Relaxed structures from a DFT study of gaseous SnH3(OiPr); name: trihydrido(isopropoxo)tin

They can include metastable forms and fragments. An ion may have rearranged or come apart. Learned potentials proposed many of the starting structures.

The neutral form of SnH3(OiPr) (3 C, 10 H, 1 O and 1 Sn atoms, singlet), relaxed in ωB97X-D3(BJ):
15
pbc="F F F"
Sn -0.62 0.735 -2.221
H 0.081 -0.677 -2.877
H -2.157 1.075 -2.855
H 0.434 2.068 -2.364
C -0.672 -0.745 1.76
C -0.041 -0.445 0.406
C 1.32 0.235 0.548
O -0.952 0.37 -0.321
H -1.652 -1.225 1.625
H -0.821 0.192 2.321
H -0.031 -1.414 2.356
H 0.106 -1.406 -0.131
H 1.204 1.208 1.054
H 2.016 -0.386 1.134
H 1.786 0.415 -0.436

The cation of SnH3(OiPr) (3 C, 10 H, 1 O and 1 Sn atoms, charge +1, doublet), relaxed in ωB97X-D3(BJ):
15
pbc="F F F"
Sn -0.692 1.053 -2.071
H 0.708 0.604 -2.891
H -2.177 0.773 -2.803
H -0.567 2.353 -1.004
C -0.739 -0.343 1.668
C 0.058 -0.825 0.376
C 1.439 -0.215 0.265
O -0.805 -0.547 -0.648
H -1.726 -0.818 1.713
H -0.83 0.752 1.646
H -0.122 -0.66 2.521
H 0.062 -1.931 0.491
H 1.395 0.887 0.268
H 2.054 -0.525 1.122
H 1.942 -0.559 -0.652

The anion of SnH3(OiPr) (3 C, 10 H, 1 O and 1 Sn atoms, charge -1, doublet), relaxed in ωB97X-D3(BJ):
15
pbc="F F F"
Sn -0.759 0.215 -2.429
H -0.934 -0.394 -4.17
H -1.825 1.586 -2.579
H 0.852 0.894 -2.597
C -0.62 -0.891 1.741
C 0.066 -0.33 0.487
C 1.281 0.53 0.867
O -0.843 0.399 -0.269
H -1.468 -1.53 1.447
H -1.018 -0.06 2.349
H 0.073 -1.484 2.365
H 0.457 -1.208 -0.085
H 0.949 1.396 1.467
H 2.03 -0.038 1.45
H 1.761 0.915 -0.046

The neutral form of SnH2(OiPr) (3 C, 9 H, 1 O and 1 Sn atoms, doublet), relaxed in ωB97X-D3(BJ):
14
pbc="F F F"
Sn 2.483 0.612 -0.682
H 1.999 0.662 -2.342
H 3.306 2.045 -0.206
C -0.189 -1.486 0.269
C -0.34 -0.008 -0.085
C -1.563 0.618 0.576
O 0.802 0.73 0.335
H -0.051 -1.601 1.356
H 0.688 -1.924 -0.236
H -1.078 -2.061 -0.037
H -0.455 0.08 -1.186
H -2.487 0.107 0.26
H -1.477 0.544 1.672
H -1.64 1.682 0.308

The cation of SnH2(OiPr) (3 C, 9 H, 1 O and 1 Sn atoms, charge +1, singlet), relaxed in ωB97X-D3(BJ):
14
pbc="F F F"
Sn -1.14 -0.135 -2
H 0.276 -0.81 -2.601
H -2.574 0.16 -2.816
C 0.125 -1.178 0.978
C -0.212 0.289 0.776
C 0.968 1.144 0.349
O -1.29 0.415 -0.209
H -0.77 -1.754 1.254
H 0.573 -1.613 0.064
H 0.867 -1.295 1.782
H -0.665 0.701 1.69
H 1.75 1.136 1.124
H 0.661 2.188 0.187
H 1.431 0.751 -0.576

The anion of SnH2(OiPr) (3 C, 9 H, 1 O and 1 Sn atoms, charge -1, singlet), relaxed in ωB97X-D3(BJ):
14
pbc="F F F"
Sn 2.687 1.003 -0.223
H 2.677 -0.464 -1.279
H 1.86 1.973 -1.504
C -0.242 -1.414 -0.027
C -0.196 0.118 0.048
C -1.467 0.673 0.704
O 0.92 0.55 0.765
H -0.309 -1.835 0.992
H 0.683 -1.784 -0.496
H -1.106 -1.774 -0.616
H -0.165 0.502 -0.997
H -2.38 0.363 0.163
H -1.536 0.316 1.746
H -1.426 1.774 0.725
